Relaxed structures: P42/mnm TaO2(100) on Cmcm BaZnOS(010)

7 cells of TaO2(100) on 4 of BaZnOS(010), with [021] along [20-1]; the film is strained by +0.6% and −3.6% in the plane and +2.1% along its normal. The learned potential PET-MAD placed the film on the substrate, for up to three pairs of terminations. DFT then relaxed up to 6 Å on each side of the interface, with the rest of the substrate held and the rest of the film rigid, and the same atoms of each slab alone.

The interface (24 Ba, 94 O, 24 S, 35 Ta and 24 Zn atoms), relaxed in r2SCAN+rVV10:
201
Lattice="7.8639 6.0943 0 -7.8639 6.0943 0 0 0 44.8" pbc="T T F"
S -1.967 1.525 6.813
S 1.965 1.525 6.813
S -1.967 7.619 6.813
S 1.965 7.619 6.813
Zn -0.002 1.521 7.981
Ba -1.965 4.568 7.981
Ba 1.967 4.568 7.981
Zn -3.934 7.616 7.981
Zn -0.002 7.616 7.981
Zn 3.93 7.616 7.981
Ba -1.965 10.662 7.981
Ba 1.967 10.662 7.981
O -3.936 3.073 9.275
O -0.005 3.073 9.275
O 3.927 3.073 9.275
O -3.935 6.058 9.265
O -0.003 6.058 9.265
O 3.929 6.058 9.265
O -0.005 9.168 9.275
O -0.003 12.152 9.265
Ba -1.962 1.526 10.619
Ba 1.97 1.526 10.619
Zn -3.932 4.57 10.563
Zn 0 4.57 10.563
Zn 3.932 4.57 10.563
Ba -1.962 7.62 10.619
Ba 1.97 7.62 10.619
Zn 0 10.664 10.563
S -5.898 4.571 11.759
S -1.966 4.571 11.759
S 1.966 4.571 11.759
S 5.898 4.571 11.759
S 0 1.524 13.211
S -3.932 7.618 13.211
S 0 7.618 13.211
S 3.932 7.618 13.211
Ba -3.932 4.571 14.323
Ba 0 4.571 14.323
Ba 3.932 4.571 14.323
Ba 0 10.665 14.323
Zn -1.966 1.524 14.431
Zn 1.966 1.524 14.431
Zn -1.966 7.618 14.431
Zn 1.966 7.618 14.431
O -1.966 3.047 15.694
O 1.966 3.047 15.694
O -5.898 6.094 15.694
O -1.966 6.094 15.694
O 1.966 6.094 15.694
O 5.898 6.094 15.694
O -1.966 9.142 15.694
O 1.966 9.142 15.694
Zn -5.898 4.571 16.958
Zn -1.966 4.571 16.958
Zn 1.966 4.571 16.958
Zn 5.898 4.571 16.958
Ba 0 1.524 17.066
Ba -3.932 7.618 17.066
Ba 0 7.618 17.066
Ba 3.932 7.618 17.066
S -3.932 4.571 18.178
S 0 4.571 18.178
S 3.932 4.571 18.178
S 0 10.665 18.178
S -1.937 1.575 19.638
S -5.893 7.591 19.607
S -2.014 7.566 19.629
S 1.976 7.657 19.636
Ba 1.997 4.536 20.67
Ba 5.89 4.567 20.688
Ba -5.909 4.6 20.771
Ba -1.951 4.585 20.818
Zn -0.047 7.577 20.803
Zn 3.968 7.67 20.838
Zn 0.041 1.517 20.873
Zn -3.978 7.611 20.916
O 0.135 6.028 22.033
O 3.932 3.087 22.072
O 3.923 6.135 22.077
O 7.816 6.062 22.075
O -0.106 9.088 22.058
O 0.099 2.981 22.191
O -3.892 3.074 22.158
O -4.002 6.141 22.212
Zn 0.197 4.554 23.344
Zn 3.951 4.603 23.292
Ba 1.927 7.61 23.3
Zn -0.119 10.619 23.305
Zn -3.964 4.609 23.434
Ba 5.925 7.589 23.521
Ba -2.019 7.774 23.611
Ba -6.019 7.497 23.74
S -1.775 4.77 24.406
S 1.818 10.522 24.504
S 5.798 4.588 24.557
S 2.133 4.494 24.672
O -4.072 7.828 25.538
O -0.366 0.365 25.684
O 1.172 6.984 25.689
O -2.223 2.265 26.03
O -3.901 5.082 26.144
O -0.266 9.049 26.069
O 1.134 2.33 26.441
Ta -0.105 10.882 26.635
Ta -2.424 4.001 26.743
Ta 2.877 2.99 26.925
Ta 2.053 5.705 26.942
Ta -3.686 6.713 27.125
Ta -0.644 1.617 27.227
Ta 1.059 8.201 27.214
O 2.938 7.357 27.595
O 3.711 4.77 27.681
O -1.967 5.853 27.741
O 1.502 10.099 27.672
O -0.817 3.525 27.794
O -2.961 8.394 27.83
O -7.446 6.225 28.009
O -1.379 10.552 28.07
O -3.541 3.576 28.261
O 0.843 5.426 28.401
O 5.671 7.095 28.414
O -4.829 6.149 28.544
O -0.233 7.851 28.545
O 2.313 2.594 28.714
Ta 4.966 5.303 29.249
Ta 0.489 3.498 29.335
Ta 3.849 7.958 29.322
Ta -1.881 8.98 29.341
Ta -5.155 4.225 29.352
Ta -0.783 6.078 29.447
Ta -6.446 7.08 29.473
O 3.332 6.165 30.288
O -2.307 7.089 30.296
O 4.4 3.621 30.362
O -1.16 4.375 30.357
O 2.194 8.633 30.384
O 1.139 11.304 30.389
O -0.055 1.912 30.51
O -3.962 4.844 30.837
O 6.155 5.714 30.842
O -2.839 2.232 30.883
O 1.63 3.993 30.9
O 0.446 6.55 30.891
O -0.598 9.189 30.869
O -5.174 7.418 31.002
Ta -1.267 1.355 31.88
Ta 3.226 3.096 31.88
Ta -2.391 3.967 31.88
Ta 2.103 5.708 31.88
Ta -3.514 6.578 31.88
Ta 0.98 8.32 31.88
Ta -0.144 10.931 31.88
O 0.334 0.486 32.894
O -0.79 3.097 32.894
O 3.704 4.839 32.894
O -1.913 5.709 32.894
O 2.58 7.451 32.894
O -3.037 8.321 32.894
O 1.457 10.062 32.894
O 2.045 2.679 33.438
O -3.572 3.549 33.438
O 0.921 5.29 33.438
O -4.696 6.161 33.438
O 5.415 7.032 33.438
O -0.202 7.902 33.438
O -1.325 10.514 33.438
Ta 0.402 3.527 34.391
Ta -5.215 4.398 34.391
Ta 4.896 5.268 34.391
Ta -0.721 6.139 34.391
Ta -6.339 7.01 34.391
Ta 3.772 7.88 34.391
Ta -1.845 8.751 34.391
O -0.159 1.747 35.362
O 4.335 3.488 35.362
O -1.283 4.359 35.362
O 3.211 6.1 35.362
O -2.406 6.971 35.362
O 2.088 8.712 35.362
O 0.964 11.324 35.362
O 1.38 3.874 36.15
O -4.237 4.745 36.15
O 5.873 5.615 36.15
O 0.256 6.486 36.15
O -5.361 7.356 36.15
O 4.75 8.227 36.15
O -0.867 9.098 36.15
Ta -1.343 1.333 36.788
Ta 3.151 3.075 36.788
Ta -2.466 3.945 36.788
Ta 2.028 5.686 36.788
Ta -3.589 6.557 36.788
Ta 0.904 8.298 36.788
Ta -0.219 10.91 36.788
O -1.472 2.831 38.017
O 3.022 4.572 38.017
O -2.595 5.443 38.017
O 7.516 6.314 38.017
O 1.899 7.184 38.017
O -3.718 8.055 38.017
O 0.775 9.796 38.017

The strained slab of P42/mnm TaO2(100) alone (70 O and 35 Ta atoms), relaxed in r2SCAN+rVV10:
105
Lattice="7.8639 6.0943 0 -7.8639 6.0943 0 0 0 25.6" pbc="T T F"
O 2.836 4.339 6.531
O -2.748 5.376 6.458
O 7.184 6.323 6.512
O 0.949 6.769 6.924
O -2.765 2.321 7.025
O -4.987 7.5 7.038
O -0.241 9.385 6.956
Ta -2.441 4.054 7.814
Ta -3.497 6.53 7.806
Ta -0.163 11.146 7.843
Ta 2.233 5.6 7.857
Ta -1.347 1.339 7.957
Ta 3.162 3.095 7.974
Ta 0.85 8.29 8.031
O -0.78 3.128 8.749
O 1.506 10.083 8.699
O 0.41 0.59 8.832
O 3.812 4.895 8.833
O -1.869 5.762 8.834
O 2.593 7.474 8.765
O -3.001 8.305 8.763
O 0.912 5.287 9.296
O -1.31 10.505 9.326
O -3.559 3.548 9.382
O -4.676 6.162 9.382
O 5.322 7.021 9.45
O -0.288 7.872 9.445
O 1.993 2.638 9.473
Ta 0.381 3.618 10.378
Ta -5.186 4.421 10.363
Ta 4.98 5.191 10.423
Ta -0.683 6.032 10.405
Ta -6.264 6.915 10.416
Ta 3.737 7.985 10.387
Ta -1.893 8.854 10.398
O -0.018 1.786 11.341
O 3.316 6.192 11.327
O 1.012 11.34 11.346
O 4.354 3.501 11.366
O -1.25 4.342 11.362
O -2.304 7.024 11.363
O 2.147 8.75 11.356
O 1.598 3.971 11.909
O -4.023 4.835 11.925
O 6.099 5.747 11.924
O 0.489 6.596 11.903
O -5.135 7.457 11.934
O 4.974 8.309 11.913
O -0.639 9.164 11.914
Ta -1.273 1.364 12.903
Ta 3.221 3.105 12.903
Ta -2.396 3.976 12.903
Ta 2.097 5.717 12.903
Ta -3.52 6.588 12.903
Ta 0.974 8.329 12.903
Ta -0.15 10.941 12.903
O 0.328 0.495 13.916
O -0.796 3.107 13.916
O 3.698 4.848 13.916
O -1.919 5.719 13.916
O 2.575 7.46 13.916
O -3.042 8.331 13.916
O 1.451 10.072 13.916
O 2.039 2.688 14.461
O -3.578 3.559 14.461
O 0.916 5.3 14.461
O -4.701 6.17 14.461
O 5.409 7.041 14.461
O -0.208 7.912 14.461
O -1.331 10.524 14.461
Ta 0.396 3.536 15.413
Ta -5.221 4.407 15.413
Ta 4.89 5.278 15.413
Ta -0.727 6.148 15.413
Ta -6.344 7.019 15.413
Ta 3.766 7.889 15.413
Ta -1.851 8.76 15.413
O -0.165 1.756 16.385
O 4.329 3.498 16.385
O -1.288 4.368 16.385
O 3.205 6.11 16.385
O -2.412 6.98 16.385
O 2.082 8.722 16.385
O 0.959 11.333 16.385
O 1.374 3.883 17.173
O -4.243 4.754 17.173
O 5.868 5.624 17.173
O 0.251 6.495 17.173
O -5.367 7.366 17.173
O 4.744 8.236 17.173
O -0.873 9.107 17.173
Ta -1.348 1.343 17.81
Ta 3.145 3.084 17.81
Ta -2.472 3.955 17.81
Ta 2.022 5.696 17.81
Ta -3.595 6.566 17.81
Ta 0.898 8.308 17.81
Ta -0.225 10.919 17.81
O -1.477 2.841 19.04
O 3.016 4.582 19.04
O -2.601 5.453 19.04
O 7.51 6.323 19.04
O 1.893 7.194 19.04
O -3.724 8.064 19.04
O 0.77 9.806 19.04
